Relaxed structures from a DFT study of an O vacancy holding one H in amorphous Ga-Zn oxide (Ga:Zn = 1:1)

They can include metastable forms and reference structures, such as a clean host or a free molecule. Learned potentials proposed many of the starting structures, and made any amorphous part.

A periodic cell (Ga36HO89Zn36, charge +1), relaxed in r2SCAN:
162
Lattice="12.5286 0 0 0 12.5286 0 0 0 12.5286" pbc="T T T"
Ga 12.077 6.503 0.141
O 8.824 10.053 0.055
Zn 9.14 4.555 0.175
O 2.332 2.596 0.259
O 1.075 7.765 0.274
O 4.301 0.514 0.499
O 7.378 1.042 0.506
Ga 2.87 7.176 0.511
Ga 11.828 3.175 0.588
O 3.375 5.343 0.603
O 9.998 2.92 0.76
O 4.119 8.547 0.773
O 12.279 10.5 0.885
O 11.154 7.907 1.01
O 5.572 3.796 1.121
O 0.062 4.945 1.075
Ga 6.846 6.466 1.5
Ga 0.227 8.845 1.577
Ga 7.856 9.768 1.593
Zn 9.118 1.441 1.669
O 7.89 7.928 1.697
Zn 6.301 2.216 1.801
Zn 12.051 12.344 1.796
O 12.403 2.003 1.881
O 8.31 5.351 1.853
Zn 9.643 7.079 1.986
O 10.096 12.397 2.027
O 6.103 10.281 2.103
Ga 4.282 4.673 2.189
Ga 4.357 9.659 2.202
Zn 1.764 2.264 2.324
O 2.281 6.861 2.405
O 3.196 11.019 2.412
Zn 4.15 0.156 2.473
Ga 1.295 5.322 2.492
O 5.386 6.284 2.59
O 2.569 4.039 2.789
O 5.971 0.688 2.976
O 7.955 2.52 3.009
O 8.601 10.223 3.204
O 0.723 9.072 3.326
O 3.068 1.398 3.428
Ga 8.529 4.261 3.385
O 0.503 12.211 3.45
Zn 11.254 2.668 3.466
O 10.314 4.282 3.642
O 5.132 3.76 3.694
O 10.331 7.49 3.749
Zn 6.568 11.257 3.718
Ga 9.658 11.781 3.735
O 4.059 8.754 3.84
Zn 1.812 10.888 3.758
Ga 5.403 7.495 3.983
Zn 2.168 7.853 4.037
O 0.465 5.356 4.146
Zn 8.757 8.591 4.347
Ga 7.024 1.477 4.378
Zn 11.585 8.967 4.386
O 10.587 0.975 4.48
O 0.396 2.465 4.541
Ga 3.944 2.543 4.518
Zn 11.124 5.867 4.588
O 6.837 8.342 4.626
O 8.003 12.38 4.61
O 7.618 5.215 4.688
Ga 12.436 0.7 4.821
O 10.678 10.62 4.789
Ga 5.851 4.817 5.013
Ga 1.209 3.985 5.168
O 4.77 6.311 5.251
O 5.58 11.227 5.431
O 5.343 1.694 5.457
O 2.963 3.657 5.564
Zn 4.228 9.861 5.587
O 2.422 10.548 5.57
O 7.817 2.404 5.855
O 2.258 7.561 5.943
Zn 9.543 1.597 6.082
O 11.989 8.009 6.057
Zn 4.589 0.082 6.337
Zn 8.604 5.897 6.292
O 8.973 7.931 6.271
O 10.474 5.436 6.41
Zn 10.758 11.32 6.546
Zn 7.418 11.72 6.465
O 0 12.455 6.511
O 5.597 4.085 6.648
Zn 6.914 8.211 6.562
Ga 3.826 7.001 6.693
O 2.817 0.493 6.859
O 0.854 4.352 6.945
Ga 6.375 2.403 7.038
O 4.782 8.55 7.024
Ga 1.622 11.473 6.973
O 10.937 2.486 7.05
Ga 0.986 8.276 7.091
O 9.248 12.431 7.139
Ga 11.547 4.192 7.217
Ga 10.537 8.143 7.176
Zn 2.899 4.054 7.442
O 7.056 6.385 7.473
O 7.157 9.975 7.5
O 6.303 0.57 7.632
O 0.596 10.008 7.618
O 10.328 9.944 7.92
Zn 11.987 1.219 7.96
O 3.85 5.736 8.054
Ga 5.782 5.129 8.186
O 3.771 2.614 8.422
Ga 2.49 1.252 8.559
Zn 5.46 9.396 8.619
Ga 8.622 9.965 8.618
O 1.419 7.569 8.731
O 6.457 3.277 8.815
O 11.023 7.455 8.762
O 1.778 11.947 8.881
Zn 9.444 0.372 9.023
O 4.833 11.203 9.014
O 0.882 2.057 9.062
O 11.614 4.405 9.059
Zn 11.985 10.671 9.068
Zn 7.773 6.897 9.341
Ga 6.38 12.227 9.27
O 11.379 12.511 9.417
Zn 8.307 3.689 9.618
O 9.009 5.44 9.569
Zn 2.491 6.289 9.602
O 8.047 11.471 9.65
Ga 10.742 5.906 9.661
Ga 4.988 2.388 9.803
O 8.37 8.632 9.843
O 9.077 1.971 9.913
O 6.091 5.83 9.869
Ga 3.246 11.525 9.886
Ga 0.45 3.645 9.989
Zn 0.025 8.073 9.969
O 3.418 0.887 10.335
O 1.966 4.561 10.414
O 5.636 8.715 10.423
O 6.111 1.039 10.555
Zn 12.452 0.904 10.747
O 12.038 9.755 10.808
O 12.046 6.377 10.892
Ga 5.2 7.023 10.939
O 4.62 3.664 11.074
O 3.398 7.038 11.142
Zn 7.522 9.837 11.142
O 2.833 10.441 11.25
O 12.194 2.759 11.389
Zn 8.152 1.798 11.491
O 7.715 3.771 11.621
Zn 4.524 9.708 11.769
Zn 1.002 10.665 11.834
O 6.047 10.94 11.786
Ga 2.966 4.054 11.892
Ga 6.058 4.418 11.965
O 1.091 0.1 12.053
Ga 2.739 0.948 12.113
Ga 5.926 0.127 12.282
Zn 10.684 9.767 12.32
O 6.171 6.246 12.351
H 10.2 5.747 12.482

A periodic cell (Ga36HO89Zn36, charge +1), relaxed in HSE06:
162
Lattice="12.5286 0 0 0 12.5286 0 0 0 12.5286" pbc="T T T"
H 10.171 5.805 0.074
Ga 12.107 6.52 0.15
O 8.841 10.048 0.072
O 2.346 2.589 0.238
Zn 9.112 4.595 0.221
O 1.089 7.77 0.272
O 4.343 0.531 0.463
O 7.411 1.08 0.492
Ga 2.88 7.177 0.506
O 9.935 2.845 0.633
Ga 11.788 3.172 0.569
O 3.363 5.343 0.603
O 4.113 8.557 0.771
O 12.3 10.503 0.883
O 11.183 7.925 1.009
O 5.547 3.778 1.118
O 0.038 4.946 1.071
Ga 6.83 6.473 1.501
Ga 0.249 8.854 1.575
Ga 7.865 9.754 1.6
O 7.904 7.913 1.675
Zn 9.098 1.422 1.752
Zn 6.308 2.205 1.791
Zn 12.039 12.318 1.821
O 12.371 2.042 1.881
O 8.252 5.328 1.879
Zn 9.659 7.074 1.953
O 6.114 10.245 2.118
O 10.094 12.388 2.059
Ga 4.277 4.674 2.182
Ga 4.363 9.652 2.205
Zn 1.765 2.278 2.27
Zn 4.16 0.165 2.427
O 2.255 6.86 2.399
O 3.219 11.019 2.416
Ga 1.286 5.317 2.484
O 5.371 6.291 2.584
O 2.563 4.044 2.771
O 5.978 0.68 2.976
O 7.948 2.514 3.027
O 8.602 10.206 3.212
O 0.724 9.08 3.323
O 3.074 1.411 3.376
Ga 8.502 4.258 3.405
Zn 11.268 2.674 3.504
O 0.506 12.219 3.457
O 10.293 4.274 3.583
O 5.124 3.773 3.689
O 10.331 7.477 3.73
Zn 6.56 11.254 3.718
O 4.059 8.748 3.838
Zn 1.829 10.906 3.757
Ga 9.65 11.757 3.756
Ga 5.391 7.486 3.986
Zn 2.166 7.857 4.033
O 0.452 5.322 4.131
Zn 8.753 8.559 4.338
Ga 7.013 1.462 4.385
Zn 11.587 8.954 4.386
O 10.581 0.97 4.496
Ga 3.938 2.54 4.483
O 0.388 2.448 4.568
Zn 11.11 5.843 4.565
O 6.837 8.303 4.622
O 8 12.37 4.612
O 7.604 5.191 4.714
Ga 12.424 0.688 4.831
O 10.682 10.613 4.798
Ga 5.833 4.813 5.02
Ga 1.207 3.97 5.162
O 4.76 6.308 5.252
O 5.332 1.703 5.44
O 5.571 11.228 5.428
O 2.96 3.642 5.537
Zn 4.225 9.857 5.591
O 2.429 10.568 5.573
O 7.804 2.388 5.857
O 2.257 7.573 5.947
Zn 9.537 1.591 6.104
O 11.987 8.017 6.067
Zn 4.585 0.093 6.331
Zn 8.609 5.89 6.304
O 8.982 7.919 6.269
O 10.475 5.395 6.38
Zn 7.409 11.721 6.471
O 12.524 12.447 6.516
Zn 6.917 8.203 6.557
Zn 10.745 11.321 6.554
O 5.58 4.086 6.652
Ga 3.822 7.008 6.691
O 2.814 0.491 6.872
O 0.859 4.336 6.932
Ga 6.363 2.408 7.028
O 4.781 8.545 7.026
Ga 1.62 11.473 6.977
O 10.934 2.485 7.067
Ga 0.983 8.273 7.099
Ga 11.557 4.183 7.213
Ga 10.536 8.155 7.176
O 9.241 12.431 7.159
Zn 2.929 4.046 7.411
O 7.06 6.382 7.477
O 7.159 9.964 7.491
O 6.29 0.578 7.617
O 0.605 10.004 7.624
O 10.319 9.941 7.925
Zn 11.989 1.214 7.963
O 3.849 5.74 8.042
Ga 5.783 5.141 8.184
O 3.765 2.616 8.428
Ga 2.489 1.25 8.564
Zn 5.463 9.397 8.623
Ga 8.612 9.963 8.614
O 1.4 7.554 8.733
O 6.451 3.289 8.799
O 11.003 7.443 8.752
O 1.779 11.94 8.877
O 11.641 4.425 9.047
O 4.835 11.201 9.008
Zn 9.435 0.371 9.056
O 0.884 2.055 9.068
Zn 11.99 10.677 9.071
Ga 6.371 12.239 9.255
Zn 7.781 6.885 9.358
O 11.38 12.512 9.423
Zn 8.271 3.665 9.633
O 9.007 5.419 9.575
Ga 10.729 5.896 9.649
Zn 2.5 6.291 9.599
O 8.031 11.468 9.632
Ga 4.995 2.402 9.793
O 8.354 8.639 9.839
O 9.101 1.977 9.942
O 6.081 5.848 9.862
Ga 3.25 11.526 9.875
Ga 0.453 3.645 9.986
Zn 12.527 8.056 9.963
O 3.405 0.881 10.318
O 1.953 4.57 10.426
O 5.628 8.721 10.432
O 6.079 1.041 10.511
Zn 12.477 0.908 10.74
O 12.051 9.752 10.805
O 11.984 6.386 10.914
Ga 5.202 7.032 10.943
O 4.621 3.672 11.066
O 3.404 7.027 11.144
Zn 7.546 9.87 11.147
O 2.851 10.455 11.246
O 12.19 2.764 11.384
O 7.717 3.818 11.631
Zn 8.465 1.935 11.674
Zn 4.548 9.739 11.777
Zn 1.016 10.674 11.824
O 6.075 10.969 11.801
Ga 2.968 4.058 11.886
O 1.115 0.106 12.044
Ga 6.048 4.411 11.979
Ga 2.767 0.944 12.097
Ga 5.98 0.18 12.225
Zn 10.703 9.754 12.323
O 6.153 6.239 12.357

A periodic cell (Ga36HO89Zn36, net moment 1 μB), relaxed in r2SCAN:
162
Lattice="12.5286 0 0 0 12.5286 0 0 0 12.5286" pbc="T T T"
O 8.823 9.999 0.04
Zn 9.08 4.391 0.175
O 10.982 4.756 0.207
O 1.441 8.423 0.219
O 2.315 2.595 0.29
Ga 11.524 2.973 0.384
O 4.288 0.503 0.476
O 7.332 1.025 0.481
O 9.718 2.465 0.466
Ga 2.937 7.295 0.51
O 1.055 5.24 0.641
O 3.685 5.484 0.591
O 4.348 8.537 0.751
O 12.126 10.368 0.948
O 5.768 3.848 1.11
O 11.454 7.494 1.1
Ga 6.971 6.471 1.455
Ga 0.283 8.726 1.61
Ga 7.947 9.73 1.648
O 8.065 7.887 1.738
Zn 8.975 1.26 1.767
Zn 6.309 2.196 1.774
O 8.433 5.319 1.811
O 12.309 2.228 1.852
Zn 11.948 12.078 1.887
Zn 9.814 6.981 2.027
O 6.189 10.275 2.107
O 10.04 12.286 2.103
Zn 1.717 2.38 2.239
Ga 4.455 4.706 2.158
Ga 4.425 9.682 2.169
Ga 1.49 5.429 2.442
O 2.312 7.059 2.386
O 3.24 11.022 2.406
Zn 4.114 0.212 2.451
O 5.557 6.29 2.606
O 2.73 4.113 2.75
O 5.95 0.703 2.983
O 7.958 2.513 3.045
O 8.65 10.156 3.286
O 3.023 1.479 3.36
Ga 8.525 4.263 3.421
O 0.699 9.109 3.376
O 0.515 12.266 3.422
Zn 11.257 2.689 3.454
O 5.21 3.769 3.698
O 10.307 4.289 3.654
Zn 1.811 10.908 3.713
Zn 6.55 11.267 3.717
O 10.371 7.491 3.813
O 4.106 8.791 3.822
Ga 9.634 11.735 3.836
O 0.483 5.333 4.007
Ga 5.431 7.517 3.963
Zn 2.194 7.968 4.077
Ga 6.978 1.496 4.399
Zn 8.766 8.474 4.4
O 10.554 0.981 4.51
Ga 3.909 2.621 4.458
Zn 11.602 8.953 4.472
O 0.358 2.461 4.575
Zn 11.15 5.842 4.604
O 6.85 8.363 4.632
O 7.968 12.379 4.618
Ga 12.397 0.695 4.825
O 7.667 5.215 4.758
O 10.746 10.637 4.843
Ga 5.884 4.858 5.027
Ga 1.149 4.009 5.145
O 4.735 6.322 5.193
O 5.273 1.709 5.44
O 5.559 11.235 5.415
O 2.906 3.689 5.537
O 2.393 10.559 5.532
Zn 4.202 9.884 5.574
O 7.765 2.386 5.896
O 2.237 7.555 5.973
Zn 9.519 1.615 6.124
O 11.973 7.985 6.159
Zn 4.564 0.083 6.313
O 10.524 5.467 6.418
O 8.94 7.84 6.394
Zn 8.578 5.779 6.546
Zn 7.402 11.725 6.473
O 12.508 12.443 6.516
O 5.54 4.088 6.622
Zn 6.872 8.223 6.553
Zn 10.764 11.262 6.622
Ga 3.838 6.999 6.67
O 2.794 0.475 6.832
O 0.798 4.415 6.924
Ga 6.274 2.395 7.039
O 4.708 8.589 7.015
Ga 1.605 11.469 6.96
O 10.869 2.535 7.147
O 9.257 12.4 7.137
Ga 0.982 8.226 7.169
Ga 11.519 4.236 7.331
Ga 10.525 7.992 7.282
Zn 2.777 4.058 7.429
O 6.774 6.441 7.408
O 7.137 9.972 7.474
O 6.294 0.554 7.602
O 0.665 9.98 7.66
Zn 11.918 1.196 7.967
O 3.762 5.736 8.039
O 10.335 9.845 7.965
Ga 5.643 5.096 8.192
O 3.688 2.649 8.407
Ga 2.433 1.278 8.501
Zn 5.415 9.421 8.603
Ga 8.595 9.896 8.594
O 8.775 5.248 8.716
O 6.274 3.251 8.81
O 1.271 7.47 8.822
O 0.841 2.124 8.903
O 10.944 7.302 8.923
O 1.735 11.999 8.879
Zn 9.422 0.301 9.04
O 4.808 11.237 8.968
Zn 12.007 10.572 9.087
O 11.573 4.513 9.207
Zn 7.624 6.852 9.216
Ga 6.366 12.247 9.264
O 11.369 12.416 9.394
Zn 8.145 3.576 9.457
Zn 2.48 6.254 9.627
O 8.021 11.412 9.626
Ga 10.279 5.773 9.681
O 8.966 1.911 9.84
O 8.325 8.533 9.79
Ga 4.82 2.403 9.882
O 6.015 5.785 9.883
Ga 3.228 11.576 9.858
Ga 0.388 3.548 10.021
Zn 12.426 7.897 10.109
O 3.34 0.941 10.331
O 5.662 8.705 10.384
O 6.011 1.041 10.52
O 1.831 4.58 10.484
Zn 0.003 0.616 10.746
O 12.019 9.672 10.82
Ga 5.206 7.039 10.98
H 9.755 6.043 11.125
O 3.397 7.062 11.123
Zn 7.51 9.78 11.119
O 2.91 10.401 11.145
O 4.484 3.692 11.152
O 12.212 2.457 11.309
O 7.703 3.847 11.456
Zn 8.349 1.862 11.592
Zn 4.572 9.735 11.739
O 6.079 10.955 11.741
Ga 6.015 4.448 11.879
Zn 1.145 10.345 11.957
Ga 2.704 0.948 12.134
Ga 2.744 4.239 12.094
O 1.165 12.431 12.085
Ga 5.909 0.146 12.221
O 6.317 6.285 12.299
Zn 10.67 9.856 12.255
Ga 12.15 6.17 12.477

A periodic cell (Ga36HO89Zn36, net moment 1 μB), relaxed in HSE06:
162
Lattice="12.5286 0 0 0 12.5286 0 0 0 12.5286" pbc="T T T"
O 8.831 9.993 0.054
Zn 9.069 4.387 0.197
O 10.963 4.765 0.192
O 1.443 8.417 0.206
O 2.334 2.591 0.26
Ga 11.526 2.998 0.393
O 4.289 0.495 0.461
O 7.325 1.029 0.474
O 9.727 2.464 0.478
Ga 2.935 7.297 0.499
O 1.034 5.228 0.648
O 3.665 5.486 0.59
O 4.334 8.544 0.753
O 12.129 10.337 0.95
O 5.75 3.843 1.104
O 11.458 7.494 1.099
Ga 6.967 6.473 1.452
Ga 0.304 8.702 1.609
O 8.065 7.884 1.722
Ga 7.945 9.725 1.656
Zn 8.97 1.253 1.762
Zn 6.318 2.199 1.774
O 8.414 5.318 1.82
O 12.329 2.325 1.869
Zn 11.908 11.978 1.948
Zn 9.813 6.992 2.032
O 6.188 10.261 2.113
O 10.02 12.276 2.126
Zn 1.738 2.405 2.199
Ga 4.457 4.715 2.151
Ga 4.426 9.676 2.173
Zn 4.111 0.219 2.435
Ga 1.486 5.423 2.437
O 2.272 7.068 2.372
O 3.257 11.02 2.426
O 5.551 6.298 2.596
O 2.743 4.129 2.742
O 5.946 0.706 2.984
O 7.951 2.513 3.048
O 3.026 1.495 3.336
O 8.633 10.155 3.293
Ga 8.514 4.263 3.426
O 0.7 9.113 3.371
O 0.501 12.26 3.437
Zn 11.277 2.717 3.473
O 10.291 4.297 3.648
O 5.211 3.781 3.694
Zn 1.819 10.919 3.722
Zn 6.536 11.277 3.715
O 10.372 7.494 3.816
O 4.11 8.777 3.82
Ga 9.609 11.734 3.856
O 0.485 5.311 4.004
Ga 5.432 7.506 3.965
Zn 2.194 7.968 4.072
Ga 6.972 1.498 4.399
Ga 3.91 2.629 4.436
Zn 8.769 8.478 4.412
O 10.543 0.978 4.515
Zn 11.608 8.953 4.473
O 0.337 2.454 4.624
Zn 11.148 5.836 4.601
O 6.855 8.333 4.633
O 7.954 12.381 4.621
Ga 12.378 0.692 4.832
O 7.659 5.199 4.768
O 10.726 10.629 4.844
Ga 5.88 4.851 5.034
Ga 1.148 3.999 5.15
O 4.739 6.319 5.198
O 5.269 1.721 5.429
O 5.545 11.238 5.413
O 2.906 3.685 5.518
O 2.4 10.571 5.541
Zn 4.202 9.876 5.575
O 7.757 2.378 5.897
O 2.242 7.565 5.975
Zn 9.517 1.614 6.135
O 11.976 7.998 6.168
Zn 4.556 0.1 6.3
O 10.535 5.446 6.414
O 8.951 7.837 6.403
Zn 7.384 11.729 6.477
O 12.502 12.436 6.516
O 5.534 4.088 6.627
Zn 8.594 5.779 6.551
Zn 6.875 8.212 6.551
Zn 10.753 11.266 6.619
Ga 3.839 7.001 6.666
O 2.788 0.478 6.841
O 0.807 4.393 6.927
Ga 6.27 2.398 7.033
O 4.712 8.581 7.016
Ga 1.602 11.473 6.962
O 9.246 12.398 7.14
O 10.865 2.531 7.167
Ga 0.987 8.233 7.17
Ga 11.529 4.224 7.331
Ga 10.531 8.013 7.286
Zn 2.806 4.054 7.407
O 6.785 6.435 7.417
O 7.136 9.964 7.469
O 6.277 0.561 7.601
O 0.666 9.983 7.661
Zn 11.934 1.196 7.964
O 3.771 5.739 8.03
O 10.326 9.853 7.967
Ga 5.651 5.103 8.192
O 3.684 2.646 8.413
Ga 2.436 1.274 8.508
Zn 5.418 9.421 8.604
Ga 8.587 9.898 8.589
O 8.79 5.247 8.731
O 6.275 3.254 8.801
O 1.284 7.479 8.816
O 0.845 2.107 8.937
O 10.954 7.306 8.913
O 1.744 11.991 8.871
Zn 9.423 0.296 9.045
O 4.811 11.232 8.974
Zn 12.008 10.584 9.089
O 11.59 4.516 9.202
Zn 7.638 6.843 9.227
Ga 6.358 12.252 9.258
O 11.367 12.423 9.394
Zn 8.142 3.576 9.465
Zn 2.484 6.257 9.623
O 8.007 11.411 9.615
Ga 10.301 5.777 9.671
O 8.948 1.903 9.841
O 8.322 8.541 9.785
Ga 4.827 2.408 9.872
O 6.019 5.786 9.883
Ga 3.229 11.571 9.852
Ga 0.392 3.551 10.028
Zn 12.433 7.901 10.097
O 3.347 0.931 10.316
O 5.664 8.697 10.385
O 6.002 1.039 10.512
O 1.833 4.583 10.484
Zn 0.004 0.645 10.74
O 12.022 9.672 10.814
Ga 5.211 7.035 10.976
O 4.493 3.693 11.142
H 9.795 6.08 11.119
O 3.408 7.056 11.12
Zn 7.524 9.796 11.122
O 2.921 10.401 11.138
O 12.207 2.477 11.32
O 7.702 3.851 11.464
Zn 8.365 1.876 11.602
Zn 4.58 9.732 11.732
O 6.085 10.958 11.746
Ga 6.016 4.446 11.882
Zn 1.15 10.342 11.944
O 1.181 12.429 12.049
Ga 2.712 0.939 12.113
Ga 2.759 4.236 12.077
Ga 5.909 0.149 12.209
O 6.305 6.278 12.304
Zn 10.678 9.825 12.254
Ga 12.14 6.163 12.491

A periodic cell (Ga36HO89Zn36, charge -1), relaxed in r2SCAN:
162
Lattice="12.5286 0 0 0 12.5286 0 0 0 12.5286" pbc="T T T"
O 1.455 8.433 0.056
O 8.72 10.21 0.077
O 2.325 2.553 0.223
Ga 11.336 5.829 0.235
Zn 9.221 4.636 0.277
H 10.286 8.145 0.314
Ga 2.918 7.301 0.378
O 4.321 0.491 0.469
O 7.373 1.126 0.503
Ga 11.787 2.86 0.475
O 9.906 2.685 0.594
O 3.317 5.411 0.558
O 4.32 8.527 0.73
O 0.074 4.515 0.885
O 5.357 3.697 1.09
O 12.181 10.259 1.051
Ga 6.859 6.466 1.505
O 12.072 6.921 1.635
Ga 0.476 8.57 1.614
Ga 7.827 9.749 1.6
Zn 9.052 1.324 1.76
Zn 6.26 2.234 1.837
O 7.993 5.053 1.764
Zn 9.969 7.511 1.808
O 7.949 7.889 1.758
O 12.351 1.794 1.853
Zn 12.037 12.123 1.86
O 6.086 10.292 2.082
O 10.071 12.308 2.072
Zn 1.703 2.384 2.25
Ga 4.154 4.709 2.17
O 2.151 7.029 2.233
Ga 4.349 9.64 2.178
Ga 1.01 5.516 2.265
Zn 4.122 0.159 2.433
O 3.196 11.003 2.408
O 5.348 6.287 2.565
O 2.378 4.223 2.75
O 5.946 0.666 2.993
O 7.936 2.459 3.04
O 8.538 10.21 3.234
O 3.058 1.484 3.305
Ga 8.474 4.238 3.347
Zn 11.234 2.645 3.39
O 0.778 9.069 3.407
O 10.276 4.266 3.513
O 0.51 12.158 3.506
O 5.07 3.779 3.657
O 10.3 7.588 3.696
Zn 6.558 11.239 3.72
O 4.032 8.736 3.824
Zn 1.814 10.818 3.772
Ga 9.638 11.734 3.779
O 0.415 5.471 4.05
Ga 5.375 7.481 3.963
Zn 2.141 7.772 4.051
Zn 8.711 8.548 4.331
Ga 7.011 1.443 4.399
Zn 11.625 8.982 4.395
O 10.592 0.985 4.48
O 0.386 2.517 4.455
Ga 3.945 2.509 4.495
Zn 11.069 5.889 4.459
O 6.798 8.326 4.631
O 7.998 12.363 4.638
O 7.598 5.197 4.669
Ga 12.454 0.743 4.795
O 10.651 10.594 4.828
Ga 1.247 4.082 4.968
Ga 5.821 4.813 4.977
O 4.73 6.302 5.232
O 5.594 11.202 5.439
O 5.335 1.68 5.451
O 2.952 3.642 5.499
Zn 4.241 9.836 5.586
O 2.466 10.559 5.589
O 7.814 2.392 5.862
O 2.239 7.542 5.983
Zn 9.56 1.622 6.083
O 11.986 8.008 6.078
O 10.484 5.408 6.305
Zn 8.615 5.859 6.278
O 8.976 7.899 6.27
Zn 4.622 0.047 6.376
Zn 7.442 11.725 6.495
O 0.021 12.473 6.484
O 5.589 4.08 6.612
Zn 6.92 8.192 6.563
Zn 10.794 11.338 6.565
Ga 3.821 6.991 6.7
O 2.841 0.499 6.823
O 0.872 4.43 6.78
Ga 6.369 2.409 7.037
O 10.955 2.52 7.043
O 4.785 8.531 7.039
Ga 1.628 11.475 6.964
O 9.277 12.454 7.142
Ga 11.601 4.224 7.161
Ga 10.534 8.121 7.19
Ga 0.955 8.233 7.164
Zn 2.82 4.04 7.376
O 7.058 6.363 7.413
O 7.17 9.958 7.484
O 6.325 0.577 7.634
O 0.616 10.001 7.618
Zn 11.98 1.219 7.942
O 10.329 9.932 7.901
O 3.832 5.702 8.034
Ga 5.778 5.132 8.155
O 3.784 2.645 8.377
Ga 2.516 1.267 8.511
Zn 5.473 9.412 8.621
Ga 8.632 9.966 8.607
O 6.451 3.318 8.789
O 1.355 7.542 8.825
O 11.062 7.455 8.778
O 0.919 2.101 8.897
O 4.823 11.234 8.906
O 1.785 11.973 8.854
Zn 9.44 0.396 9.039
O 11.722 4.456 9.017
Zn 11.979 10.58 9.078
Zn 7.823 6.889 9.292
Ga 6.369 12.239 9.307
O 11.389 12.461 9.349
O 9.049 5.413 9.442
Zn 2.485 6.236 9.591
O 8.061 11.482 9.606
Zn 8.265 3.693 9.651
Ga 10.775 5.9 9.668
Ga 4.973 2.451 9.787
O 6.137 5.897 9.797
O 8.395 8.63 9.826
Ga 3.263 11.552 9.849
O 9.069 1.983 9.931
Ga 0.445 3.542 9.984
Zn 0.02 8.016 10.202
O 3.382 0.918 10.313
O 1.925 4.521 10.424
O 5.705 8.742 10.426
O 6.066 1.104 10.5
Zn 0.004 0.628 10.718
O 12.007 9.784 10.839
Ga 5.263 7.034 10.921
O 4.619 3.75 11.036
O 11.872 6.382 11.086
O 3.461 7.04 11.051
Zn 7.537 9.864 11.123
O 2.94 10.469 11.208
O 12.178 2.491 11.264
O 7.75 3.86 11.637
O 6.056 11.082 11.585
Zn 8.522 1.981 11.71
Zn 4.61 9.773 11.764
Ga 2.949 4.056 11.903
Ga 6.063 4.38 12.049
Zn 1.111 10.374 11.974
Ga 2.733 0.88 12.111
O 1.143 12.444 12.077
Ga 5.967 0.237 12.217
O 6.16 6.228 12.353
Zn 10.645 9.747 12.395
